Relaxed structures: amorphous SiO2/HfO2 with an oxide layer of 75% Th and 25% Zr

Each slab has the added oxide between SiO2 below and HfO2 above. Learned potentials melted, quenched and relaxed it. DFT then relaxed only its middle, for up to 12 steps.

A slab (Hf24O112Si24Th6Zr2), relaxed in r2SCAN:
168
Lattice="10.5 0 0 0 10.5 0 0 0 29" pbc="T T F"
O 10.41 6.859 5.043
O 7.79 6.24 5.053
O 4.939 6.402 5.104
O 6.233 4.165 5.278
O 9.533 4.225 5.383
O 2.525 7.428 5.428
O 0.733 9.463 5.414
O 2.498 0.951 5.593
Si 6.339 5.727 5.608
Si 9.263 5.832 5.635
O 10.414 1.648 5.699
O 7.831 2.153 5.675
O 5.089 1.95 5.837
Si 0.988 7.881 5.763
Si 1.001 0.464 6.041
Si 6.422 2.822 6.145
Si 9.294 2.764 6.109
Si 3.802 6.824 6.22
Si 3.625 1.691 6.504
O 2.949 3.075 6.991
O 6.349 5.993 7.215
O 4.55 7.909 7.185
O 3.467 5.588 7.253
O 9.305 6.053 7.26
O 0.857 7.606 7.365
O 0.977 0.293 7.646
O 1.061 4.887 7.602
O 3.947 0.714 7.738
O 9.174 3.035 7.732
O 6.599 3.22 7.732
O 7.126 8.416 7.689
Si 2.572 4.368 7.865
Si 5.906 7.375 7.92
Si 0.24 6.236 7.995
O 9.079 9.995 8.378
O 6.504 0.295 8.483
Si 7.905 3.385 8.709
Si 7.565 9.588 8.708
Si 4.97 0.633 8.961
Si 0.116 10.396 8.98
O 2.866 4.116 9.426
O 7.975 4.808 9.521
O 5.511 7.357 9.48
O 0.274 6.476 9.591
O 5.033 2.04 9.699
O 1.369 9.525 9.704
O 7.865 2.308 9.911
O 4.188 9.998 9.891
O 7.437 8.991 10.245
O 10.15 0.773 10.26
Si 2.659 10.16 10.476
Si 6.318 7.888 10.781
O 2.45 1.195 10.878
Th 3.762 2.967 11.139
Si 7.898 5.277 11.073
Si 0.232 6.411 11.187
O 6.887 6.484 11.326
O 9.291 5.882 11.604
Th 8.774 1.647 11.689
O 1.266 5.397 11.926
O 0.526 7.86 11.88
O 2.795 9.27 11.931
O 10.264 3.206 11.966
O 5.517 8.55 11.983
O 7.444 4.06 12.069
O 4.926 1.453 12.386
Si 0.826 4.047 12.788
Si 1.657 8.519 12.811
O 2.342 3.47 13.046
Th 4.934 10.132 13.346
O 7.363 0.212 13.392
O 4.91 4.666 13.672
O 0.993 9.719 13.752
Zr 6.828 4.424 13.998
O 7.633 6.193 13.989
O 2.193 7.515 13.987
O 7.947 2.572 14.136
O 0.192 1.717 14.265
O 0.414 4.455 14.331
Si 1.265 0.602 14.662
Si 7.251 1.17 14.675
O 2.834 0.967 14.771
Th 3.012 4.925 14.754
O 6.421 8.393 14.851
O 5.687 1.355 15.034
Si 7.727 7.387 15.051
O 9.198 8.012 15.175
Th 9.62 3.079 15.776
Th 0.789 8.163 15.841
O 8.071 0.879 16.049
O 7.755 4.312 16.01
O 0.75 0.027 16.106
O 4.336 9.667 16.07
O 3.922 3.463 16.241
O 4.13 6.324 16.232
Hf 4.152 1.294 16.463
O 1.131 6.04 16.471
O 7.253 6.834 16.535
Hf 5.331 8.013 16.498
O 9.843 1.854 17.744
O 5.79 1.336 17.802
O 1.837 8.944 17.776
O 2.6 1.245 17.875
Hf 7.557 5.32 17.94
O 6.392 9.162 17.857
Hf 7.618 0.31 17.962
O 5.984 4.074 18.026
O 9.527 4.496 17.972
Hf 4.172 5.021 17.965
O 9.444 9.608 18.017
O 2.352 3.959 18.114
Hf 0.776 0.31 18.207
Zr 0.965 5.408 18.403
O 5.5 6.645 18.406
O 2.833 6.385 18.832
O 7.983 6.977 19.208
O 0.429 7.06 19.389
O 7.798 1.66 19.453
Hf 5.923 2.659 19.542
Hf 9.511 2.953 19.523
Hf 2.37 8.172 19.527
Hf 2.606 2.571 19.615
Hf 6.128 8.137 19.579
Hf 9.407 8.344 19.593
O 0.76 1.661 19.776
O 4.247 4.166 19.929
O 7.762 4.186 19.939
O 4.235 8.916 19.893
O 4.286 1.623 19.974
O 0.744 9.532 20.022
O 7.681 9.49 20.049
O 0.629 4.214 20.074
O 2.472 3.022 21.672
O 5.97 3.021 21.672
O 9.471 3.021 21.674
O 2.469 8.271 21.674
O 5.971 8.272 21.676
O 9.471 8.272 21.676
O 2.472 0.297 21.868
O 5.973 0.296 21.868
O 9.471 0.295 21.873
O 2.474 5.547 21.866
O 5.97 5.546 21.869
O 9.472 5.545 21.872
Hf 0.723 4.433 22.157
Hf 4.222 4.432 22.157
Hf 7.72 4.433 22.157
Hf 0.722 9.682 22.16
Hf 4.221 9.684 22.157
Hf 7.721 9.682 22.162
Hf 2.473 1.769 23.255
Hf 5.972 1.767 23.256
Hf 9.471 1.768 23.257
Hf 2.473 7.017 23.256
Hf 5.971 7.017 23.258
Hf 9.473 7.017 23.258
O 0.722 3.059 23.627
O 4.221 3.061 23.629
O 7.718 3.059 23.628
O 0.722 8.307 23.63
O 4.218 8.311 23.627
O 7.721 8.31 23.633
O 0.722 0.62 23.683
O 4.223 0.621 23.682
O 7.721 0.62 23.687
O 0.725 5.867 23.681
O 4.222 5.87 23.684
O 7.72 5.871 23.682

A slab (Hf24O112Si24Th6Zr2), relaxed in r2SCAN:
168
Lattice="10.5 0 0 0 10.5 0 0 0 30" pbc="T T F"
O 7.074 5.351 5.483
O 8.519 3.264 5.554
O 4.987 6.878 5.643
O 9.658 9.838 5.674
O 0.181 1.954 5.822
O 0.359 4.674 5.834
O 10.15 7.222 5.845
O 5.812 2.971 5.921
O 2.232 6.563 5.912
O 7.643 7.976 5.923
O 3.707 4.437 5.957
Si 6.57 6.749 6.133
Si 9.993 3.36 6.245
Si 7.146 3.866 6.151
Si 3.713 6.039 6.305
Si 0.732 6.16 6.414
Si 9.18 8.419 6.35
Si 0.029 0.477 6.474
O 3.584 1.677 6.566
Si 4.358 3.107 6.655
O 1.559 10.446 6.682
Si 2.772 0.63 7.524
O 6.54 6.491 7.721
O 7.267 3.893 7.776
O 9.779 0.637 7.918
O 9.819 3.483 7.856
O 3.912 6.239 7.909
O 0.684 6.24 8.044
O 9.44 8.628 7.969
O 3.672 9.899 8.126
O 4.418 3.445 8.225
Si 8.556 4.02 8.731
Si 5.299 6.483 8.733
O 2.139 1.494 8.752
Si 9.726 9.904 8.995
O 8.817 5.601 9.054
Si 3.202 2.826 9.253
O 5.209 7.978 9.297
Si 10.294 6.2 9.398
Si 4.496 9.404 9.463
O 2.003 3.843 9.556
O 5.67 10.499 9.618
O 8.317 10.198 9.803
O 5.378 5.393 9.917
O 8.545 3.122 10.03
O 10.175 7.618 10.129
O 0.359 9.933 10.163
Si 6.947 0.02 10.613
O 4.143 2.999 10.617
O 0.477 5.438 10.646
O 3.638 9.242 10.822
Si 1.708 4.487 11.024
Si 4.564 4.547 11.042
O 6.874 1.575 11.221
Si 0.225 8.674 11.204
Si 8.169 2.496 11.444
O 3.132 5.241 11.443
O 6.805 9.618 11.925
O 1.565 8.449 12.05
O 7.827 6.428 12.126
O 9.22 1.581 12.227
O 1.227 3.614 12.265
O 5.611 4.598 12.281
O 9.539 8.62 12.33
Si 3.091 9.009 12.337
O 8.069 3.81 12.451
Si 7.097 5.107 12.752
O 3.124 0.01 12.996
Si 8.852 7.325 13.066
O 3.676 7.954 13.433
Th 10.239 2.948 13.838
O 9.89 6.287 13.82
Th 7.617 10.489 13.847
O 6.938 5.337 14.33
O 8.024 8.058 14.267
Si 3.735 0.371 14.469
O 7.046 2.032 14.627
O 5.096 9.972 14.654
O 9.59 0.953 14.768
O 4.028 1.944 14.827
Th 1.756 6.198 14.889
O 1.599 3.572 15.154
Zr 4.913 7.895 15.282
O 3.904 6.134 15.414
O 2.434 0.233 15.5
O 0.954 8.102 15.506
Th 5.795 3.548 15.564
O 9.119 3.567 15.668
Th 8.569 6.41 16.033
O 7.68 10.414 16.135
Hf 2.375 2.166 16.326
Zr 8.726 1.77 16.528
O 0.296 5.595 16.546
O 6.582 7.89 16.548
O 3.886 8.633 16.714
O 0.441 1.524 16.85
O 7.031 5.061 16.816
Th 0.605 9.689 16.949
O 3.888 3.405 17.037
O 6.912 2.597 17.361
O 9.165 8.237 17.593
Hf 7.406 9.323 17.764
O 2.66 0.723 18.088
O 8.867 0.375 18.27
Hf 0.309 4.673 18.351
O 8.963 5.676 18.392
O 2.138 5.783 18.422
O 5.663 10.413 18.43
Hf 3.788 9.513 18.458
Hf 7.429 4.237 18.625
O 1.883 8.716 18.557
O 9.34 3.125 18.669
O 5.477 5.131 18.733
O 1.731 3.21 18.765
Hf 3.597 4.346 18.806
O 7.16 7.953 19.491
O 4.039 7.963 19.731
Hf 5.664 1.331 19.945
Hf 8.942 1.493 19.908
Hf 2.223 1.554 19.88
O 4.051 2.7 19.889
Hf 9.015 7.046 19.916
Hf 1.948 7.146 19.922
O 7.121 2.716 19.992
Hf 5.596 6.689 19.999
O 0.149 8.038 20.216
O 0.359 0.82 20.294
O 0.297 5.506 20.262
O 3.788 0.2 20.395
O 7.386 5.535 20.433
O 7.359 0.243 20.474
O 3.726 5.579 20.495
O 2.064 1.463 22.054
O 5.569 1.459 22.054
O 9.066 1.462 22.057
O 2.063 6.713 22.056
O 5.568 6.71 22.051
O 9.069 6.711 22.051
O 5.567 4.182 22.244
O 5.568 9.431 22.247
O 9.066 9.434 22.248
O 2.067 4.184 22.251
O 9.068 4.183 22.253
O 2.066 9.435 22.253
Hf 0.315 0.049 22.54
Hf 3.817 0.047 22.536
Hf 7.317 0.049 22.538
Hf 0.317 5.299 22.54
Hf 3.817 5.298 22.535
Hf 7.317 5.297 22.534
Hf 2.067 2.711 23.64
Hf 5.567 2.712 23.637
Hf 9.066 2.711 23.643
Hf 2.066 7.962 23.641
Hf 5.567 7.96 23.637
Hf 9.066 7.96 23.637
O 0.316 1.417 24.015
O 3.816 1.415 24.009
O 7.317 1.417 24.013
O 0.314 6.666 24.014
O 3.819 6.664 24.01
O 7.318 6.666 24.007
O 0.317 3.859 24.067
O 3.818 3.857 24.062
O 7.313 3.859 24.064
O 0.314 9.109 24.065
O 3.817 9.106 24.064
O 7.315 9.108 24.064

A slab (Hf24O112Si24Th6Zr2), relaxed in r2SCAN:
168
Lattice="10.5 0 0 0 10.5 0 0 0 30" pbc="T T F"
O 1.726 0.815 5.484
O 8.563 4.352 5.537
O 8.873 7.211 5.617
O 9.904 9.843 5.605
O 4.494 1.259 5.683
O 7.326 1.817 5.808
O 9.898 2.016 5.842
O 2.766 3.223 5.865
Si 0.227 0.651 6.146
O 5.592 3.574 6.089
O 6.58 5.995 6.146
Si 2.967 1.622 6.176
Si 8.563 2.838 6.223
Si 8.208 5.837 6.193
Si 5.797 2.002 6.35
O 1.761 5.754 6.37
Si 9.53 8.482 6.432
Si 2.728 4.519 6.819
Si 5.654 4.928 6.954
O 0.451 7.987 6.986
O 4.114 5.325 7.08
Si 1.43 6.865 7.521
O 8.553 8.902 7.646
O 0.432 0.506 7.761
O 2.876 1.287 7.77
O 8.455 3.114 7.837
O 8.64 5.703 7.764
O 5.712 1.647 7.921
O 2.188 3.916 8.234
O 2.737 7.598 8.151
O 6.353 4.644 8.401
Si 7.969 4.474 8.611
Si 1.719 0.686 8.745
O 0.811 6.047 8.773
Si 8.082 9.222 9.143
O 6.681 10.021 9.064
O 2.428 9.846 9.226
Si 5.979 0.952 9.348
Si 1.564 4.786 9.483
Si 2.931 8.364 9.551
O 8.114 7.816 9.934
O 4.496 8.121 10.005
O 1.462 1.514 10.13
O 6.934 1.964 10.14
O 8.294 4.267 10.13
O 9.001 10.188 10.093
O 4.718 0.673 10.338
O 2.889 5.135 10.387
O 0.468 4.26 10.573
O 1.947 7.954 10.758
Si 7.915 2.933 10.958
O 9.265 2.053 11.191
Si 9.16 0.459 11.511
Si 8.194 7.37 11.501
Si 5.072 7.821 11.514
O 9.195 6.088 11.604
Si 1.51 1.091 11.709
O 6.564 7.203 11.786
Si 4.45 0.256 11.9
Si 10.403 5.051 11.903
Si 2.89 5.622 11.921
O 0.223 0.031 11.967
O 2.786 0.079 12.04
O 3.955 6.826 12.158
O 7.244 3.459 12.293
O 1.252 6.013 12.253
O 5.017 9.263 12.26
O 8.954 8.383 12.515
O 8.098 0.383 12.738
O 1.403 2.167 12.843
Th 1.15 8.329 12.763
O 5.088 1.277 12.932
O 3.167 4.623 13.121
O 10.083 4.209 13.217
Th 6.819 2.202 13.994
O 2.327 7.346 14.472
O 0.016 8.505 14.675
Th 0.524 2.898 14.796
Th 8.452 9.497 14.757
Hf 3.112 5.4 14.952
O 9.587 0.952 15.155
O 5.367 3.268 15.16
O 4.778 6.306 15.22
O 2.741 3.193 15.271
O 6.716 0.515 15.503
O 1.283 5.501 15.939
O 6.689 8.504 16.004
Si 4.122 2.987 16.104
O 7.539 5.527 16.241
Th 1.085 7.626 16.448
O 9.474 3.098 16.462
Zr 6.047 6.691 16.628
O 4.155 1.505 16.809
O 9.361 9.419 16.919
Zr 5.558 10.114 16.899
O 4.014 4.355 17.012
O 4.102 8.736 16.977
O 1.194 1.301 17.081
Hf 9.807 1.143 17.352
Th 8.663 4.644 17.974
O 10.11 7.018 18.087
O 6.9 3.425 18.327
O 6.981 9.849 18.335
O 4.814 6.566 18.436
Hf 2.842 1.371 18.468
O 2.248 6.697 18.532
O 7.425 6.893 18.521
O 1.997 9.778 18.524
O 1.962 3.319 18.56
Hf 8.734 8.545 18.723
Hf 3.477 4.76 18.949
Hf 3.552 8.357 18.921
O 9.765 2.544 18.958
O 4.478 10.47 18.959
O 9.689 10.468 19.145
O 4.245 2.73 19.344
O 10.133 4.997 19.892
Hf 0.767 6.624 20.013
Hf 6.088 3.231 20.08
Hf 0.687 3.279 20.082
Hf 6.153 6.594 20.105
Hf 0.794 9.935 20.159
Hf 6.109 10.07 20.159
O 4.929 8.317 20.348
O 10.087 8.257 20.284
O 1.782 1.328 20.389
O 4.878 4.964 20.35
O 6.925 1.386 20.579
O 7.371 4.912 20.576
O 2.102 4.95 20.579
O 2.15 8.331 20.604
O 7.442 8.5 20.564
O 0.9 3.143 22.238
O 6.15 3.143 22.244
O 0.898 6.644 22.239
O 6.148 6.645 22.244
O 0.898 10.142 22.239
O 6.147 10.144 22.245
O 3.429 3.144 22.438
O 8.678 3.144 22.441
O 3.427 6.643 22.438
O 8.675 6.647 22.442
O 3.426 10.144 22.439
O 8.675 10.145 22.442
Hf 2.315 1.394 22.722
Hf 7.564 1.395 22.73
Hf 2.316 4.892 22.723
Hf 7.566 4.894 22.728
Hf 2.314 8.393 22.723
Hf 7.562 8.395 22.731
Hf 4.901 3.142 23.828
Hf 10.153 3.143 23.826
Hf 4.899 6.642 23.828
Hf 10.152 6.644 23.826
Hf 4.898 10.143 23.829
Hf 10.151 10.143 23.826
O 0.946 1.395 24.194
O 6.195 1.393 24.201
O 0.947 4.891 24.193
O 6.196 4.893 24.198
O 0.946 8.394 24.196
O 6.194 8.393 24.203
O 3.754 1.394 24.251
O 9.006 1.395 24.254
O 3.755 4.893 24.252
O 9.007 4.896 24.253
O 3.753 8.393 24.25
O 9.007 8.396 24.255

A slab (Hf24O112Si24Th6Zr2), relaxed in r2SCAN:
168
Lattice="10.5 0 0 0 10.5 0 0 0 29" pbc="T T F"
O 9.453 1.031 5.033
O 2.692 1.472 5.045
O 0.976 9.902 5.025
O 9.105 8.671 5.231
O 3.424 9.337 5.218
O 3.265 4.152 5.267
O 4.354 6.725 5.291
O 8.498 3.562 5.414
Si 9.963 10.041 5.544
Si 2.359 10.477 5.64
O 0.69 3.065 5.663
O 5.934 4.643 5.702
Si 9.647 2.476 5.827
Si 2.338 2.895 5.795
O 8.193 6.123 5.758
Si 4.397 5.188 5.906
Si 4.208 8.184 6.038
Si 7.524 4.675 6.143
O 5.645 8.907 6.316
Si 8.807 7.499 6.364
O 10.143 7.243 7.228
O 9.979 10.101 7.166
O 2.252 0.192 7.272
O 9.347 2.107 7.391
O 2.799 2.696 7.352
O 3.351 7.867 7.391
O 7.481 0.161 7.518
O 3.961 5.355 7.474
O 7.769 8.031 7.471
Si 6.704 9.219 7.501
O 7.533 4.379 7.729
Si 9.003 0.622 7.948
Si 2.952 1.328 8.216
Si 3.072 6.487 8.226
O 1.5 6.109 8.36
O 4.458 0.77 8.48
Si 0.097 6.777 8.69
O 5.802 2.83 8.823
O 6.149 9.03 9.025
Si 6.777 4.062 9.09
O 1.838 1.373 9.431
O 9.586 0.782 9.474
O 9.636 5.727 9.469
O 5.884 5.274 9.594
O 0.368 8.073 9.607
Si 5.145 1.691 9.746
O 0.061 3.292 9.71
O 3.65 6.643 9.716
Si 0.348 1.711 10.002
O 7.962 3.73 10.129
Si 9.457 4.325 10.271
O 6.403 1.172 10.631
Si 4.885 6.048 10.569
Si 5.919 8.821 10.596
O 4.017 2.216 10.781
O 4.482 9.528 10.855
O 5.803 7.293 11.086
Si 0.663 8.34 11.159
O 2.222 8.519 11.546
O 0.545 1.661 11.623
O 10.403 9.657 11.605
O 6.97 9.482 11.671
O 4.308 5.268 11.845
O 9.618 4.454 11.889
O 0.177 7.047 12.008
Si 6.845 0.567 12.069
Si 3.526 9.222 12.114
Th 2.683 2.306 12.581
O 8.251 1.088 12.722
O 3.319 0.176 12.833
O 7.113 5.232 12.76
Zr 10.084 0.324 13.139
Si 8.605 4.783 13.11
O 5.828 0.945 13.294
O 4.303 8.389 13.309
Si 10.473 7.147 13.609
Th 5.209 5.669 13.864
O 1.1 1.331 14.022
O 9.341 6.004 13.988
O 9.805 8.615 13.952
O 3.751 3.645 14.172
O 8.492 3.652 14.274
O 1.345 6.924 14.409
Zr 4.697 10.018 14.61
O 2.564 9.739 15.104
Th 7.338 1.688 15.217
O 6.739 9.899 15.163
O 9.321 0.406 15.284
O 6.151 3.819 15.549
O 6.841 6.619 15.452
O 3.944 6.357 15.659
Hf 2.443 7.889 15.782
O 4.797 1.259 15.902
Th 8.469 8.535 15.877
Hf 8.073 4.991 16.034
Hf 4.051 3.237 16.152
Th 1.124 0.583 16.28
O 4.563 8.847 16.302
O 2.283 2.526 16.378
O 0.48 8.562 16.578
O 9.323 6.474 16.677
O 9.235 3.454 16.761
O 6.902 1.112 17.571
Th 5.271 6.771 17.58
O 7.057 8.412 17.71
O 2.901 0.094 17.764
O 4.004 4.449 17.839
O 7.025 5.16 17.781
O 2.386 7.514 17.784
Hf 4.959 10.472 17.754
O 1.282 5.02 17.907
Hf 0.264 6.906 18.102
O 0.689 1.558 18.328
Hf 10.457 3.468 18.308
O 9.6 8.279 19.002
O 4.713 8.868 18.953
O 4.58 1.372 19.143
O 9.64 5.317 19.12
Hf 2.513 1.293 19.43
O 8.787 2.854 19.357
Hf 2.725 5.022 19.353
Hf 7.184 1.646 19.472
Hf 7.807 4.812 19.598
O 4.073 6.504 19.613
Hf 2.933 8.29 19.622
Hf 7.788 8.431 19.584
O 1.774 3.24 19.951
O 1.479 6.721 20.007
O 6.93 6.666 20.019
O 6.413 3.34 20.107
O 1.833 10.054 20.106
O 6.962 10.215 20.051
O 2.741 1.431 21.717
O 7.991 1.43 21.719
O 2.74 4.925 21.715
O 7.99 4.927 21.72
O 2.739 8.43 21.712
O 7.988 8.428 21.718
O 0.213 1.433 21.913
O 5.463 1.426 21.907
O 0.211 4.929 21.911
O 5.462 4.923 21.912
O 0.211 8.43 21.913
O 5.461 8.424 21.909
Hf 1.33 3.181 22.201
Hf 6.58 3.175 22.2
Hf 1.325 6.679 22.197
Hf 6.576 6.674 22.2
Hf 1.327 10.181 22.199
Hf 6.578 10.176 22.2
Hf 3.995 1.424 23.3
Hf 9.243 1.43 23.304
Hf 3.991 4.922 23.301
Hf 9.243 4.927 23.304
Hf 3.989 8.424 23.298
Hf 9.24 8.428 23.303
O 2.699 3.179 23.676
O 5.141 3.171 23.726
O 7.949 3.178 23.677
O 10.391 3.181 23.73
O 2.695 6.68 23.668
O 5.136 6.673 23.724
O 7.945 6.681 23.675
O 10.387 6.677 23.726
O 2.697 10.176 23.672
O 5.139 10.175 23.722
O 7.946 10.178 23.675
O 10.388 10.18 23.724

A slab (Hf24O112Si24Th6Zr2), relaxed in r2SCAN:
168
Lattice="10.5 0 0 0 10.5 0 0 0 30" pbc="T T F"
O 9.097 1.572 5.407
O 8.231 4.339 5.496
O 7.171 6.848 5.497
O 8.261 9.441 5.553
O 0.413 10.182 5.796
Si 9.341 0.075 6.058
O 3.192 10.084 6.148
Si 8.939 3.014 6.199
O 5.529 4.785 6.168
Si 7.1 5.345 6.178
Si 7.196 8.347 6.185
O 5.653 8.899 6.203
O 5.599 0.946 6.381
O 2.897 3.779 6.62
O 10.487 3.394 6.71
Si 4.717 10.113 6.768
Si 1.708 10.411 6.78
O 1.726 1.472 7.219
O 7.702 2.66 7.223
Si 4.393 4.19 7.226
Si 1.526 3.075 7.284
Si 6.295 1.896 7.52
O 9.164 0.213 7.676
O 7.541 5.536 7.737
O 7.702 8.119 7.714
O 5.116 2.912 7.922
O 1.435 9.415 8.036
O 4.487 10.1 8.377
O 4.138 5.215 8.459
O 6.744 0.899 8.711
Si 7.386 6.855 8.681
O 1.603 3.578 8.817
Si 8.28 0.438 8.996
O 5.848 6.997 9.18
O 2.234 7.507 9.517
Si 1.642 9.004 9.54
Si 4.96 5.686 9.772
O 8.586 7 9.772
O 9.008 1.581 9.912
O 8.213 9.604 9.917
Si 4.209 10.442 9.968
O 4.559 1.521 10.202
O 2.573 10.144 10.216
O 0.192 8.844 10.313
Si 1.668 3.774 10.411
O 5.525 4.253 10.385
Si 9.116 8.394 10.438
O 1.417 5.34 10.794
O 3.977 6.289 10.938
Si 2.359 6.645 10.889
O 0.592 2.796 11.042
Si 4.649 2.949 10.963
O 3.125 3.467 11.014
O 4.938 9.489 11.02
Si 9.753 1.933 11.323
O 9.023 8.114 12.043
O 10.149 0.574 12.081
O 6.507 7.154 12.137
O 2.139 7.63 12.138
O 8.859 2.916 12.262
O 5.22 2.622 12.451
O 8.722 5.537 12.541
Si 7.972 6.97 12.732
Th 4.576 8.234 12.837
Th 0.594 9.386 13.088
Si 9.152 4.152 13.282
O 2.701 9.936 13.323
O 0.145 4.129 13.931
Si 4.77 3.004 13.951
O 3.16 2.86 14.113
O 5.314 4.501 14.241
O 7.991 7.387 14.281
O 5.221 9.928 14.271
O 8.17 3.963 14.572
O 2.417 6.07 14.602
O 8.448 10.386 14.732
O 5.068 7.082 14.773
O 0.262 7.738 14.766
O 0.787 0.579 14.992
O 5.354 2.005 15.122
Th 3.102 0.283 15.313
Hf 6.603 0.241 15.405
Th 1.787 4.107 15.418
Si 5.404 5.662 15.364
Si 1.68 7.247 15.465
O 2.529 8.589 15.786
Hf 9.628 0.716 16.084
O 6.838 5.717 16.257
Th 8.63 7.624 16.271
O 7.681 1.837 16.444
Zr 8.286 3.861 16.491
O 10.226 2.745 16.72
O 4.525 5.09 16.665
O 1.217 6.252 16.717
O 6.974 9.285 16.739
O 3.028 2.419 16.788
O 10.065 9.411 16.829
O 4.801 0.158 17.04
O 9.386 5.347 17.291
Th 5.049 2.413 17.674
O 6.973 4.046 18.27
Zr 5.692 5.87 18.258
O 9.47 0.736 18.391
O 7.044 7.493 18.398
O 1.521 0.603 18.501
Hf 5.766 9.317 18.47
Hf 0.36 2.314 18.632
O 1.349 4.142 18.563
Hf 0.419 6.054 18.593
O 9.608 7.668 18.556
O 1.568 7.864 18.637
O 6.528 0.708 18.767
O 4.502 7.468 18.75
Hf 0.145 9.448 18.787
O 4.409 4.694 19.264
O 3.884 2.232 19.623
O 4.04 9.68 19.721
O 9.316 2.715 19.82
Hf 8.047 0.793 19.981
Hf 2.773 4.055 20.048
Hf 2.947 7.87 19.985
Hf 2.787 0.65 20.09
Hf 7.959 4.192 20.101
O 9.378 5.714 20.074
Hf 8.197 7.595 20.061
O 9.247 9.488 20.238
O 1.886 5.96 20.394
O 6.761 9.257 20.402
O 1.488 2.377 20.521
O 6.767 5.914 20.465
O 6.902 2.467 20.624
O 1.564 9.442 20.567
O 2.733 0.665 22.164
O 7.985 0.672 22.171
O 2.735 4.168 22.165
O 7.985 4.162 22.171
O 2.734 7.666 22.169
O 7.984 7.667 22.17
O 0.206 0.666 22.359
O 5.457 0.668 22.36
O 0.207 4.168 22.362
O 5.457 4.166 22.363
O 0.206 7.667 22.363
O 5.458 7.666 22.364
Hf 1.321 2.417 22.646
Hf 1.322 9.417 22.65
Hf 6.574 2.417 22.656
Hf 1.322 5.918 22.651
Hf 6.571 5.916 22.653
Hf 6.572 9.418 22.651
Hf 3.985 0.665 23.749
Hf 9.238 0.666 23.754
Hf 3.985 4.165 23.752
Hf 9.237 4.165 23.755
Hf 3.986 7.665 23.753
Hf 9.236 7.666 23.754
O 2.691 2.417 24.119
O 7.942 2.42 24.134
O 2.691 5.917 24.127
O 7.942 5.918 24.126
O 2.691 9.421 24.124
O 7.942 9.42 24.124
O 5.133 2.414 24.178
O 10.385 2.415 24.175
O 5.133 5.915 24.178
O 10.384 5.916 24.177
O 5.132 9.416 24.175
O 10.384 9.417 24.177
